Relaxed structures: amorphous SiO2/HfO2 with an oxide layer of 75% Cs and 25% Al

Each slab has the added oxide between SiO2 below and HfO2 above. Learned potentials melted, quenched and relaxed it. DFT then relaxed only its middle, for up to 12 steps.

A slab (Al2Cs6Hf24O102Si24), relaxed in r2SCAN:
158
Lattice="10.5 0 0 0 10.5 0 0 0 30" pbc="T T F"
O 7.549 8.555 5.212
O 10.416 8.448 5.349
O 9.002 6.321 5.393
O 5.518 10.246 5.556
O 6.22 2.295 5.744
Si 8.935 7.883 5.753
O 3.552 1.296 5.854
O 8.865 1.651 5.937
O 2.024 6.709 6.006
O 2.268 9.375 5.965
O 0.997 1.225 6.082
Si 5.123 1.172 6.234
O 8.237 4.099 6.203
O 0.493 4.634 6.152
Si 1.264 8.144 6.253
Si 6.49 9.203 6.291
Si 9.44 5.14 6.422
Si 2.34 0.419 6.488
Si 7.66 2.62 6.456
Si 10.136 1.412 6.907
Si 1.809 5.321 6.872
O 5.609 8.139 7.147
O 3.163 4.462 7.175
O 7.305 10.165 7.339
O 8.773 8.165 7.362
O 9.89 0.076 7.785
O 0.75 8.021 7.802
O 5.156 1.197 7.872
O 10.246 2.674 7.936
O 9.471 5.821 7.899
O 2.434 0.303 8.098
O 7.465 2.416 8.06
Si 8.641 9.618 8.064
O 1.423 5.681 8.425
O 5.323 3.706 8.572
Si 4.047 4.688 8.567
O 4.529 6.225 8.578
Si 0.167 6.698 8.598
Si 5.025 7.752 8.622
Si 6.013 2.256 8.769
O 3.753 8.69 9.039
Si 2.827 9.993 9.427
Si 10.407 2.432 9.626
O 8.338 9.521 9.637
O 6.253 7.796 9.698
O 3.296 4.411 9.934
O 0.658 1.069 10.065
O 10.193 7.105 10.062
O 0.793 3.664 10.21
O 3.652 0.619 10.288
O 6.121 1.833 10.298
O 8.992 2.409 10.421
O 1.676 9.435 10.38
Si 7.252 8.748 10.554
Cs 7.545 4.944 10.887
Si 2.148 4.054 11.007
O 6.244 9.773 11.295
Si 0.717 0.031 11.418
Si 6.167 0.885 11.617
Si 9.834 7.677 11.551
O 8.152 7.834 11.551
Si 3.302 1.254 11.746
O 2.812 2.789 11.801
O 1.938 5.339 11.946
O 10.375 9.142 11.905
Si 8.937 2.095 12.1
O 10.157 1.032 12.345
O 2.107 0.363 12.387
O 7.536 1.181 12.362
O 4.785 1.122 12.472
O 10.19 6.55 12.624
Cs 3.672 8.184 12.558
O 8.748 3.418 12.885
Si 1.005 5.709 13.305
O 1.833 6.861 14.096
O 0.669 4.456 14.15
Cs 8.321 9.515 14.314
Cs 1.341 1.902 15.13
Al 1.623 7.429 15.755
O 0.128 8.352 15.913
Cs 9.126 4.739 16.077
O 3.001 8.455 16.174
O 9.605 0.536 16.294
Cs 4.73 5.698 16.648
O 1.586 6.139 16.936
Hf 10.098 9.392 17.449
Al 8.425 0.975 17.517
O 7.869 9.728 17.538
O 7.616 2.491 17.641
Hf 3.176 9.134 18.024
O 1.39 10.237 17.997
O 4.74 10.394 18.284
O 4.752 7.837 18.624
O 0.26 4.24 18.667
O 7.291 7.22 18.695
O 10.025 7.548 18.668
O 5.093 3.884 18.761
Hf 1.104 6.09 18.835
O 9.629 0.683 18.879
Hf 6.485 9.045 18.936
O 2.289 7.742 19.215
Hf 6.88 3.143 19.355
O 6.761 0.607 19.645
O 8.037 4.826 19.707
Hf 1.289 0.614 19.925
O 3.024 2.062 19.984
O 2.726 5.448 19.981
Hf 8.665 7.047 20.049
O 2.915 9.979 20.143
Hf 4.601 0.614 20.233
Hf 3.928 3.894 20.342
Hf 9.761 3.888 20.328
Hf 3.952 7.288 20.395
O 8.004 8.938 20.423
Hf 8.643 0.381 20.594
O 8.299 2.413 20.611
O 10.4 5.834 20.76
O 5.301 9.152 20.809
O 0.128 9.775 20.823
O 0.378 2.223 20.869
O 5.469 2.458 20.877
O 5.155 5.768 20.867
O 4.152 0.559 22.487
O 9.403 0.558 22.479
O 4.147 4.062 22.489
O 9.399 4.066 22.479
O 4.149 7.559 22.488
O 9.4 7.558 22.479
O 1.43 0.555 22.678
O 6.677 0.557 22.68
O 1.427 4.054 22.681
O 6.674 4.058 22.684
O 1.427 7.554 22.683
O 6.676 7.557 22.684
Hf 0.317 2.303 22.963
Hf 5.564 2.306 22.973
Hf 0.314 5.804 22.966
Hf 5.562 5.808 22.974
Hf 0.317 9.303 22.964
Hf 5.565 9.307 22.972
Hf 2.899 0.553 24.07
Hf 8.153 0.555 24.064
Hf 2.898 4.053 24.073
Hf 8.152 4.057 24.067
Hf 2.899 7.553 24.073
Hf 8.153 7.555 24.068
O 4.195 2.307 24.444
O 9.447 2.309 24.433
O 4.193 5.808 24.447
O 9.446 5.809 24.44
O 4.195 9.306 24.444
O 9.447 9.306 24.435
O 1.753 2.302 24.494
O 7.008 2.306 24.494
O 1.752 5.802 24.496
O 7.005 5.807 24.497
O 1.753 9.305 24.494
O 7.007 9.308 24.495

A slab (Al2Cs6Hf24O102Si24), relaxed in r2SCAN:
158
Lattice="10.5 0 0 0 10.5 0 0 0 30" pbc="T T F"
O 5.884 4.93 5.372
O 6.747 2.186 5.458
O 7.482 9.965 5.524
O 4.007 6.961 5.657
O 6.456 7.503 5.67
O 4.28 2.982 5.821
O 2.395 1.121 5.94
O 2.08 8.963 5.865
Si 5.82 3.424 6.028
O 1.711 3.65 6.024
O 1.597 6.34 5.994
Si 5.43 6.338 6.1
Si 7.099 0.85 6.325
Si 2.645 7.499 6.346
Si 7.484 8.54 6.336
O 9.919 5.189 6.444
O 8.898 7.745 6.383
Si 2.865 2.581 6.461
Si 1.023 4.974 6.635
Si 1.762 10.338 6.695
O 0.201 0.15 7.024
O 5.765 0.5 7.224
O 8.332 1.097 7.345
Si 9.241 6.435 7.273
O 6.34 3.605 7.569
O 5.428 6.012 7.715
O 7.07 8.876 7.884
O 7.943 5.783 7.964
O 2.886 7.628 7.951
O 3.097 2.569 8.06
O 2.472 10.2 8.139
Si 9.657 0.679 8.155
O 1.308 4.886 8.237
Si 6.574 5.019 8.352
O 10.321 6.966 8.394
Si 6.027 9.979 8.475
O 10.076 2.051 8.949
Si 3.154 8.936 8.873
O 4.735 9.194 9.003
O 9.305 9.958 9.112
Si 0.533 5.813 9.329
O 6.553 0.354 9.687
Si 3.31 2.473 9.686
O 4.583 3.425 10
O 6.528 5.018 9.951
O 9.835 5.027 10.091
O 1.823 2.872 10.185
Si 0.438 2.053 10.348
O 2.451 8.919 10.345
O 1.623 6.267 10.453
Si 8.867 9.385 10.578
O 3.728 1.199 10.715
O 7.094 2.626 10.777
Si 5.966 3.773 10.793
O 7.739 8.352 10.842
O 0.895 0.589 10.883
Si 7.069 1.023 11.046
O 10.308 8.755 11.061
Si 1.219 9.524 11.266
O 8.481 0.33 11.413
O 10.054 2.827 11.464
Si 9.649 4.436 11.604
Cs 5.284 7.529 11.597
O 2.924 4.462 11.935
Si 1.851 5.689 11.962
O 5.946 0.869 12.207
Si 4.321 1.025 12.26
O 5.536 4.252 12.291
O 0.432 5.076 12.437
O 8.383 4.702 12.476
O 1.469 9.311 12.824
Si 4.066 4.005 12.965
O 2.444 6.715 13.024
O 3.885 10.269 13.122
O 3.926 2.38 13.157
Cs 9.511 7.535 13.589
Cs 0.486 2.466 14.114
Al 2.685 9.431 14.055
O 3.99 4.835 14.343
Al 2.848 6.237 14.728
Cs 7.138 4.749 14.937
O 3.382 8.047 15.035
O 1.212 5.512 15.131
O 1.771 0.026 15.162
Cs 3.491 2.841 16.617
O 3.16 6.059 16.664
Hf 0.886 6.039 16.933
O 1.288 8.039 16.859
Hf 1.186 10.004 16.889
O 9.387 6.075 16.992
O 9.718 10.283 17.05
Hf 3.634 7.881 17.204
O 3.496 9.95 17.204
O 7.308 4.595 18.145
O 1.375 4.628 18.293
O 5.213 7.631 18.436
O 1.65 0.841 18.459
O 7.173 1.183 18.558
O 7.892 8.285 18.633
Hf 8.69 10.192 18.715
Hf 8.491 6.192 18.766
O 2.607 8.35 18.987
Hf 8.082 3.056 19.091
Hf 3.403 10.377 19.144
O 9.573 1.665 19.312
O 4.379 1.631 19.361
O 10.365 6.777 19.458
O 9.343 4.469 19.779
Cs 4.594 4.811 19.753
O 10.248 9.69 19.87
Hf 6.336 8.215 20.008
Hf 0.799 4.802 20.145
Hf 0.724 1.161 20.233
Hf 1.091 8.138 20.248
Hf 6.015 1.035 20.274
O 4.945 9.75 20.257
O 1.614 2.949 20.65
O 7.26 6.533 20.566
O 7.421 9.971 20.631
O 7.047 2.818 20.701
O 2.009 6.34 20.782
O 2.078 10.09 20.764
O 0.754 1.187 22.368
O 6.005 1.184 22.37
O 0.75 4.674 22.378
O 6.001 4.673 22.372
O 0.752 8.173 22.367
O 6.003 8.174 22.365
O 3.279 1.177 22.559
O 8.529 1.18 22.566
O 3.275 4.673 22.572
O 8.526 4.677 22.575
O 3.275 8.171 22.556
O 8.526 8.178 22.563
Hf 2.163 9.925 22.845
Hf 2.159 2.924 22.858
Hf 7.411 2.928 22.86
Hf 2.158 6.421 22.857
Hf 7.411 6.426 22.855
Hf 7.413 9.928 22.853
Hf 4.745 1.174 23.949
Hf 4.743 8.171 23.945
Hf 9.998 1.178 23.953
Hf 4.746 4.672 23.955
Hf 9.994 4.676 23.961
Hf 9.995 8.177 23.95
O 0.787 2.924 24.332
O 6.035 2.926 24.329
O 0.785 6.429 24.329
O 6.034 6.425 24.321
O 0.786 9.928 24.312
O 6.034 9.925 24.317
O 3.595 2.92 24.384
O 8.847 2.926 24.388
O 3.596 6.427 24.381
O 8.845 6.432 24.383
O 3.596 9.922 24.37
O 8.847 9.927 24.381

A slab (Al2Cs6Hf24O102Si24), relaxed in r2SCAN:
158
Lattice="10.5 0 0 0 10.5 0 0 0 30" pbc="T T F"
O 0.84 8.941 5.244
O 9.098 7.178 5.486
O 3.725 9.862 5.507
O 5.346 7.885 5.563
O 8.989 4.465 5.748
O 6.382 10.398 5.697
O 1.665 0.791 5.81
O 8.192 1.866 5.903
O 4.191 5.452 5.939
Si 2.143 9.735 5.948
O 2.261 3.598 5.975
O 6.791 5.821 5.963
Si 9.937 8.491 6.023
Si 5.168 9.394 6.13
O 8.937 9.77 6.112
Si 8.383 5.905 6.233
Si 7.77 0.373 6.411
Si 5.375 6.476 6.361
Si 1.586 2.216 6.573
Si 9.028 3.075 6.6
O 0.037 2.566 6.779
Si 2.922 4.879 6.767
O 1.899 6.135 7.006
O 2.336 8.826 7.309
O 10.449 7.977 7.477
Si 1.474 7.513 7.785
O 5.347 9.317 7.759
O 8.534 5.994 7.858
O 7.542 0.557 8.007
O 2.355 1.893 7.959
O 5.153 6.781 7.958
O 8.458 3.424 8.098
O 3.437 4.273 8.198
Si 5.214 8.133 8.874
Si 2.932 2.97 9.012
Si 8.52 4.809 8.968
O 1.612 7.308 9.389
Si 7.553 0.711 9.616
O 9.921 4.886 9.811
O 6.486 7.872 9.835
O 3.952 8.475 9.777
O 4.08 2.302 9.936
O 1.696 3.28 10.001
O 9.025 0.263 10.06
O 7.356 5.023 10.063
O 7.208 2.154 10.335
O 6.413 10.3 10.325
Si 1.28 7.697 10.939
Cs 4.067 5.397 11.087
O 0.259 8.902 11.078
Si 6.751 8.87 11.126
O 0.505 1.044 11.206
Si 3.898 9.021 11.301
O 3.479 0.067 11.365
Si 3.864 1.624 11.417
Si 1.161 2.463 11.353
Si 10.278 5.064 11.387
Si 9.712 10.131 11.404
O 0.859 6.27 11.611
Si 7.391 5.3 11.701
O 8.241 9.009 11.668
O 2.636 8.107 11.824
Si 6.768 2.315 11.896
O 5.324 8.804 12.033
O 0.318 3.68 12.052
O 5.204 1.931 12.229
O 2.617 2.346 12.176
O 8.944 5.476 12.182
O 6.469 6.444 12.215
O 6.867 3.865 12.327
O 7.577 1.387 12.895
O 9.734 0.017 13.008
Si 8.542 0.593 13.953
Cs 1.616 9.924 14.497
O 7.772 9.861 14.613
Cs 5.71 6.509 14.924
O 9.029 1.644 15.066
Cs 5.34 1.85 15.563
O 5.341 9.278 15.832
Cs 9.646 6.113 16.132
Al 7.071 9.482 16.14
O 0.199 0.349 16.849
O 7.596 7.984 16.878
O 2.975 0.168 16.96
Hf 9.126 1.553 17.1
O 2.584 7.665 17.111
O 7.44 0.381 17.198
O 8.225 3.426 17.177
Cs 2.232 3.853 17.284
Hf 4.073 9.012 17.313
Hf 1.54 0.367 18.375
O 4.979 7.254 18.351
O 0.238 2.178 18.5
O 5.779 2.112 18.682
O 0.752 5.887 18.681
O 5.649 9.557 18.667
O 6.706 5.579 18.76
Hf 7.071 7.726 18.766
O 0.494 9.016 18.77
Hf 7.258 3.63 18.906
Al 6.837 0.466 19.043
Hf 1.921 7.521 19.013
O 3 9.392 19.224
O 8.244 1.686 19.307
O 2.888 1.6 19.392
O 3.855 4.239 19.449
O 8.011 9.557 19.489
O 8.834 7.154 19.732
O 8.848 4.112 20.01
Hf 4.96 5.772 19.97
Hf 4.444 2.403 20.188
Hf 9.975 2.34 20.305
Hf 10.144 5.642 20.294
Hf 9.736 9.034 20.321
O 3.467 7.171 20.366
Hf 4.588 9.033 20.408
O 0.233 0.407 20.622
O 5.67 0.45 20.691
O 6.01 3.937 20.707
O 6.062 7.591 20.7
O 0.729 3.912 20.755
O 0.666 7.461 20.782
O 2.508 2.193 22.325
O 7.757 2.204 22.316
O 2.51 5.699 22.323
O 7.76 5.69 22.316
O 2.507 9.195 22.324
O 7.755 9.192 22.316
O 5.231 2.197 22.511
O 10.483 2.197 22.511
O 5.234 5.696 22.509
O 10.486 5.698 22.515
O 5.229 9.197 22.512
O 10.48 9.197 22.51
Hf 1.1 0.447 22.806
Hf 6.346 0.447 22.799
Hf 1.103 3.947 22.807
Hf 6.354 3.947 22.802
Hf 1.102 7.448 22.808
Hf 6.349 7.447 22.798
Hf 3.768 2.195 23.907
Hf 9.015 2.196 23.9
Hf 3.77 5.695 23.905
Hf 9.015 5.694 23.902
Hf 3.765 9.195 23.907
Hf 9.013 9.195 23.899
O 2.474 0.445 24.278
O 4.917 0.446 24.331
O 7.723 0.448 24.264
O 10.164 0.446 24.328
O 2.479 3.948 24.277
O 4.921 3.946 24.329
O 7.726 3.949 24.277
O 10.168 3.945 24.33
O 2.477 7.448 24.28
O 4.919 7.445 24.328
O 7.725 7.444 24.268
O 10.165 7.448 24.332

A slab (Al2Cs6Hf24O102Si24), relaxed in r2SCAN:
158
Lattice="10.5 0 0 0 10.5 0 0 0 30" pbc="T T F"
O 9.739 0.756 5.18
O 1.187 9.284 5.31
O 9.006 8.667 5.508
O 8.738 3.546 5.607
O 8.251 6.157 5.592
Si 10.173 9.781 5.766
O 3.973 8.956 5.909
O 6.047 0.08 6.025
O 2.245 6.961 5.967
Si 9.345 2.083 6.091
O 5.645 2.652 6.117
O 3.972 4.904 6.116
O 6.487 8.022 6.178
Si 2.411 8.58 6.182
Si 8.047 7.609 6.305
Si 8.325 4.835 6.529
O 3.032 2.526 6.634
Si 5.438 9.182 6.585
Si 4.377 3.445 6.748
Si 6.451 1.424 6.829
O 0.265 2.458 6.757
Si 2.793 5.747 6.895
O 8.058 1.578 6.951
Si 1.647 2.975 7.389
O 1.712 4.614 7.367
O 6.914 4.845 7.375
O 10.213 9.863 7.387
O 9.506 5.06 7.641
O 2.159 9.079 7.717
O 8.411 7.379 7.914
O 3.34 6.514 8.208
O 5.422 9.258 8.228
O 4.755 3.789 8.309
O 0.404 7.352 8.311
Si 0.667 8.96 8.331
O 5.941 1.275 8.362
Si 9.608 6.411 8.54
O 1.731 2.239 8.818
Si 6.05 4.673 8.756
Si 6.203 10.328 9.115
O 7.766 9.971 9.246
O 5.568 6.093 9.362
Si 4.035 6.729 9.667
O 0.278 9.529 9.794
O 6.812 3.988 10.041
O 9.341 6.159 10.099
Al 9.182 9.991 10.15
O 3.981 8.139 10.303
Si 1.885 1.991 10.397
O 2.848 0.678 10.597
O 4.942 2.261 10.599
O 5.513 10.308 10.573
O 3.374 5.714 10.82
O 7.6 1.727 10.989
O 0.381 1.788 11.049
Si 4.384 0.824 11.098
Si 6.38 2.821 11.052
O 2.54 3.1 11.39
Si 9.96 5.911 11.611
O 0.96 6.587 11.578
O 10.088 4.247 11.704
O 8.934 10.153 11.835
Cs 6.405 7.702 11.902
Si 2.52 6.341 12.065
Si 8.158 0.966 12.331
Si 10.377 2.789 12.278
O 4.472 0.793 12.725
O 6.161 2.973 12.694
O 9.089 6.479 12.785
Cs 1.427 9.623 12.757
O 9.154 2.038 13.033
Si 2.451 3.482 12.983
O 2.326 5.066 13.124
O 3.085 7.446 13.052
O 6.982 0.59 13.358
O 1.016 2.822 13.439
Si 5.667 1.603 13.525
O 3.575 3.009 14.002
O 5.48 1.701 15.091
Cs 0.329 6.25 15.061
Cs 4.346 6.23 15.22
Hf 3.788 2.572 16.01
O 2.693 4.176 16.59
O 2.69 1.135 16.655
Cs 8.085 3.001 16.744
Cs 5.609 9.94 16.992
O 5.189 2.738 17.418
O 2.307 6.795 17.67
Al 2.129 1.216 18.32
Hf 2.164 4.852 18.353
O 1.278 2.762 18.667
O 6.775 4.75 18.664
O 1.266 10.168 18.712
O 0.296 5.21 19.079
Hf 2.186 8.191 19.083
O 3.665 1.442 19.21
O 3.889 9.184 19.19
O 3.915 4.551 19.314
Hf 5.258 2.86 19.375
O 7.31 9.807 19.385
O 7.31 2.522 19.693
O 0.28 8.025 19.875
O 9.577 1.239 20.442
Hf 7.415 4.819 20.397
O 2.412 6.564 20.358
O 8.579 6.571 20.489
Hf 0.521 2.778 20.581
O 5.882 6.594 20.57
Hf 7.239 8.187 20.633
Hf 0.326 10.076 20.581
Hf 3.86 0.039 20.676
Hf 7.5 0.811 20.705
Hf 0.116 6.166 20.736
O 5.508 1.265 20.813
O 1.682 1.156 20.877
Hf 4.143 5.722 20.941
O 9.342 4.137 21.147
O 5.564 4.119 21.198
O 1.86 4.171 21.224
O 2.177 9.24 21.199
O 5.623 9.255 21.284
O 8.916 9.354 21.273
O 0.327 2.524 22.819
O 3.852 2.525 22.822
O 7.34 2.522 22.825
O 0.342 7.774 22.817
O 3.861 7.776 22.815
O 7.351 7.773 22.82
O 0.344 5.05 23.017
O 3.849 5.051 23.018
O 7.346 5.053 23.023
O 0.342 10.302 23.01
O 3.847 10.303 23.008
O 7.346 10.303 23.017
Hf 2.094 3.943 23.302
Hf 5.597 3.938 23.311
Hf 9.091 3.937 23.308
Hf 2.096 9.193 23.295
Hf 5.598 9.189 23.298
Hf 9.093 9.188 23.301
Hf 0.339 1.275 24.402
Hf 3.844 1.274 24.403
Hf 7.342 1.275 24.41
Hf 0.348 6.527 24.403
Hf 3.852 6.529 24.402
Hf 7.35 6.529 24.409
O 2.092 0.134 24.82
O 5.589 0.129 24.826
O 9.094 0.129 24.828
O 2.086 2.574 24.769
O 5.591 2.571 24.787
O 9.085 2.572 24.786
O 2.098 5.387 24.826
O 5.597 5.383 24.834
O 9.101 5.381 24.832
O 2.103 7.827 24.766
O 5.602 7.825 24.778
O 9.098 7.824 24.78

A slab (Al2Cs6Hf24O102Si24), relaxed in r2SCAN:
158
Lattice="10.5 0 0 0 10.5 0 0 0 30" pbc="T T F"
O 0.157 7.94 5.325
O 8.508 2.124 5.357
O 2.84 7.321 5.407
O 8 7.351 5.368
O 0.565 1.267 5.512
O 2.162 9.77 5.521
O 5.884 2.443 5.597
O 5.411 6.386 5.572
O 3.276 1.653 5.728
O 7.429 4.682 5.725
O 9.048 9.944 5.723
Si 1.643 8.293 5.904
Si 9.534 1 5.99
Si 7.337 3.072 6.031
Si 6.974 6.236 6.044
Si 9.2 8.319 5.974
Si 1.981 0.748 6.137
Si 3.934 6.487 6.266
Si 4.66 1.943 6.546
O 3.195 5.057 6.492
O 4.979 0.571 7.362
O 1.437 8.235 7.501
O 9.583 1.3 7.594
O 7.467 2.858 7.639
O 4.41 3.12 7.636
O 7.012 6.582 7.645
O 9.196 7.953 7.577
O 4.149 7.168 7.708
O 1.915 0.639 7.782
Si 3.121 4.091 7.779
O 1.792 3.168 7.911
O 7.395 0.229 8.209
Si 8.22 1.629 8.397
Si 5.835 0.018 8.615
Si 8.152 7.243 8.605
O 5.47 8.981 8.85
Si 1.863 1.843 8.874
O 3.158 4.958 9.135
Si 4.385 7.85 9.121
Si 1.5 8.336 9.072
O 8.952 5.993 9.299
O 1.136 6.863 9.612
O 3.025 8.632 9.593
O 3.177 1.978 9.824
O 7.63 8.127 9.833
O 0.458 9.344 9.803
O 0.65 1.74 9.933
O 8.48 1.927 9.913
O 5.734 0.723 10.103
O 4.749 6.67 10.21
Si 3.738 5.426 10.561
Si 9.113 5.546 10.846
O 8.243 4.253 11.104
Si 1.153 6.523 11.189
Si 3.417 2.569 11.331
Si 8.353 2.684 11.315
O 4.15 4.037 11.294
O 0.15 5.274 11.317
Si 0.053 9.293 11.388
Si 7.842 8.09 11.466
Si 0.63 1.7 11.562
O 2.646 6.077 11.59
Si 5.902 1.08 11.713
O 8.976 9.287 11.687
O 8.633 6.722 11.808
O 6.941 2.313 11.947
O 0.761 7.917 11.977
O 0.718 0.131 12.055
O 4.402 1.597 12.13
O 9.724 2.289 12.107
O 1.949 2.52 12.061
O 6.542 8.083 12.347
O 6.355 0.018 12.754
Cs 3.458 9.056 12.849
Al 6.517 9.116 13.829
O 5.183 9.097 14.912
O 7.763 8.817 14.96
Cs 9.004 0.856 15.07
Cs 6.901 4.815 15.422
O 9.861 4.491 15.491
Cs 10.066 7.289 15.908
Cs 2.842 4.853 16.63
Cs 2.664 9.853 16.55
Hf 6.37 8.713 16.665
O 8.037 2.699 17.005
O 0.823 2.122 17.064
Hf 9.87 3.517 17.132
O 7.514 7.081 17.146
O 4.663 7.634 17.099
O 6.972 0.096 17.267
O 2.191 7.714 18.288
O 10.432 4.985 18.453
Hf 7.405 1.53 18.619
O 5.831 3.036 18.749
O 6.193 8.53 18.839
O 3.066 0.786 18.9
O 2.847 3.213 18.872
Hf 1.241 1.595 18.986
Hf 4.183 7.393 19.048
O 9.556 7.746 18.986
O 9.518 2.45 19.059
Hf 7.58 6.984 19.135
Al 4.288 2.027 19.343
O 0.317 10.405 19.286
Hf 0.884 6.779 19.446
O 5.698 5.954 19.483
O 5.591 0.824 19.73
O 2.969 5.904 19.73
O 8.045 0.043 19.958
O 8.065 5.211 19.969
Hf 9.634 3.968 20.374
Hf 6.231 4.173 20.387
Hf 9.649 9.297 20.378
Hf 2.476 4.208 20.55
Hf 6.183 9.629 20.522
O 0.958 2.712 20.803
O 0.719 5.263 20.829
O 4.529 8.362 20.797
O 7.766 2.915 20.903
O 4.371 3.111 20.902
O 0.735 8.069 20.941
O 7.787 8.136 20.905
O 2.612 4.099 22.573
O 6.11 4.106 22.57
O 9.611 4.1 22.568
O 2.613 9.348 22.572
O 6.111 9.355 22.568
O 9.608 9.351 22.569
O 2.61 1.571 22.765
O 6.11 1.578 22.763
O 9.611 1.574 22.765
O 2.61 6.821 22.766
O 6.11 6.828 22.769
O 9.611 6.823 22.759
Hf 0.862 2.688 23.054
Hf 4.36 2.691 23.054
Hf 7.861 2.692 23.051
Hf 0.861 7.937 23.051
Hf 4.359 7.94 23.056
Hf 7.861 7.942 23.052
Hf 2.61 0.101 24.156
Hf 6.11 0.105 24.153
Hf 9.609 0.102 24.154
Hf 2.61 5.351 24.158
Hf 6.11 5.354 24.157
Hf 9.61 5.354 24.151
O 0.86 4.058 24.525
O 4.361 4.059 24.529
O 7.861 4.06 24.525
O 0.859 9.307 24.523
O 4.362 9.309 24.529
O 7.861 9.31 24.527
O 0.86 1.249 24.583
O 4.359 1.251 24.58
O 7.859 1.252 24.578
O 0.857 6.5 24.58
O 4.358 6.5 24.584
O 7.863 6.502 24.579

A slab (Al2Cs6Hf24O102Si24), relaxed in r2SCAN:
158
Lattice="10.5 0 0 0 10.5 0 0 0 30" pbc="T T F"
O 2.934 7.616 5.085
O 2.021 5.082 5.238
O 2.283 10.496 5.453
O 10.009 3.853 5.604
O 4.697 5.555 5.643
Si 3.159 6.142 5.769
O 1.854 2.555 5.858
O 7.084 4.106 5.859
Si 1.091 3.98 6.037
Si 2.674 8.983 5.967
O 6.705 0.15 6.217
Si 2.622 1.268 6.437
O 4.266 1.364 6.424
Si 8.585 3.684 6.45
O 9.384 10.019 6.413
Si 6.032 5.204 6.533
O 4.204 9.258 6.544
Si 5.177 0.056 6.823
O 8.49 2.088 6.794
O 6.965 6.523 6.786
O 1.292 8.655 6.798
Si 8.154 0.487 6.944
O 9.471 7.399 7.016
Si 10.236 8.835 7.209
O 2.877 6.383 7.356
O 1.141 4.42 7.603
O 8.774 4.814 7.63
Si 8.352 6.4 7.649
O 2.164 1.002 7.996
O 5.543 4.683 8.006
Si 2.068 5.465 8.419
O 5.476 10.496 8.386
O 8.065 0.122 8.523
O 4.004 2.61 8.752
O 10.206 9.215 8.79
Si 4.592 4.035 9.176
O 8.297 6.647 9.23
Si 2.798 1.669 9.376
O 3.277 4.953 9.382
O 1.053 6.181 9.434
Si 8.98 9.964 9.624
Si 5.045 10.259 9.916
O 3.647 0.513 10.208
O 4.785 8.676 10.15
O 1.692 2.286 10.275
Cs 9.858 3.727 10.54
O 8.187 8.863 10.487
O 5.408 3.826 10.569
Si 8.65 7.33 10.646
O 8.978 0.701 10.726
O 6.247 0.286 10.892
Si 1.174 6.615 11.03
O 2.464 7.645 11.049
O 10.192 7.41 11.133
Si 4.016 7.971 11.394
Si 7.571 0.854 11.626
O 7.729 6.576 11.712
O 4.938 6.671 11.768
O 7.252 2.441 11.871
Si 5.919 3.387 12.044
Cs 1.12 0.155 12.121
O 1.21 5.546 12.163
Si 6.346 6.333 12.54
O 4.005 9.037 12.592
O 6.351 4.733 12.818
O 7.986 0.136 13.011
O 4.823 2.679 13.015
O 6.463 7.134 13.882
O 3.563 0.651 14.038
Si 3.511 9.485 14.094
Si 4.725 1.73 14.367
Cs 3.132 5.29 14.363
Cs 9.808 7.259 14.466
O 2.043 9.025 14.451
Si 7.582 0.28 14.605
O 6.183 1.093 14.589
O 4.658 9.022 15.11
Al 6.138 8.144 15.244
O 7.439 9.33 15.252
O 8.654 1.231 15.368
O 4.366 2.481 15.748
O 9.97 3.857 15.971
Cs 1.363 1.281 16.49
O 5.844 7.009 16.531
Hf 8.392 2.838 16.57
O 6.692 3.827 16.689
O 1.696 5.795 17.134
O 8.423 5.846 17.221
Cs 2.852 8.467 17.245
Hf 5.24 2.547 17.628
Hf 10.445 4.97 17.593
Hf 6.219 5.643 17.772
O 7.115 1.485 17.85
O 4.438 4.345 17.891
O 8.448 8.704 17.864
O 4.154 0.989 18.269
O 9.143 3.384 18.39
Al 8.593 7.107 18.439
O 9.6 0.628 18.801
O 1.3 3.926 18.787
Hf 7.802 10.27 18.75
Hf 2.921 5.451 18.859
O 10.087 6.463 19.035
O 4.68 6.58 19.042
O 1.665 10.177 19.272
O 7.154 6.664 19.353
O 6.236 3.313 19.741
O 2.098 7.065 19.688
Hf 3.435 0.242 19.94
Hf 8.177 2.683 19.953
O 6.395 9.374 20.023
Hf 0.148 0.088 20.403
Hf 5.711 7.49 20.528
O 7.895 0.72 20.64
O 9.927 8.745 20.574
Hf 1.143 3.508 20.726
O 2.903 4.707 20.742
Hf 0.514 7.05 20.748
O 3.906 8.911 20.827
O 2.261 1.734 20.853
O 10.025 2.096 21.035
O 4.785 1.312 21.06
O 8.084 4.29 21.191
O 0.034 5.154 21.294
Hf 6.209 0.073 21.84
Hf 6.157 3.876 21.816
O 5.256 5.834 21.834
O 7.717 7.064 22.195
O 7.047 2.176 22.433
O 5.697 8.482 22.477
O 2.17 10.291 22.476
O 1.805 3.647 22.601
O 2.024 6.906 22.615
O 10.181 10.266 22.599
Hf 3.381 1.654 22.738
Hf 8.987 1.512 22.89
O 4.429 3.473 22.89
Hf 3.324 5.267 22.915
Hf 9.02 5.334 22.855
O 10.066 7.125 22.853
Hf 3.612 8.691 22.924
O 9.676 3.43 23.094
O 4.608 0.115 23.162
Hf 8.683 8.634 23.26
O 7.68 10.428 23.258
O 7.111 4.847 23.635
Hf 6.238 6.711 23.714
O 4.242 6.858 23.976
Hf 0.988 10.364 24.188
Hf 0.812 3.479 24.295
Hf 0.927 7.017 24.314
O 2.2 1.696 24.4
O 10.196 1.514 24.582
O 2.193 5.122 24.623
O 10.217 5.305 24.635
O 2.281 8.742 24.554
O 7.513 7.838 24.665
O 10.254 8.775 24.739
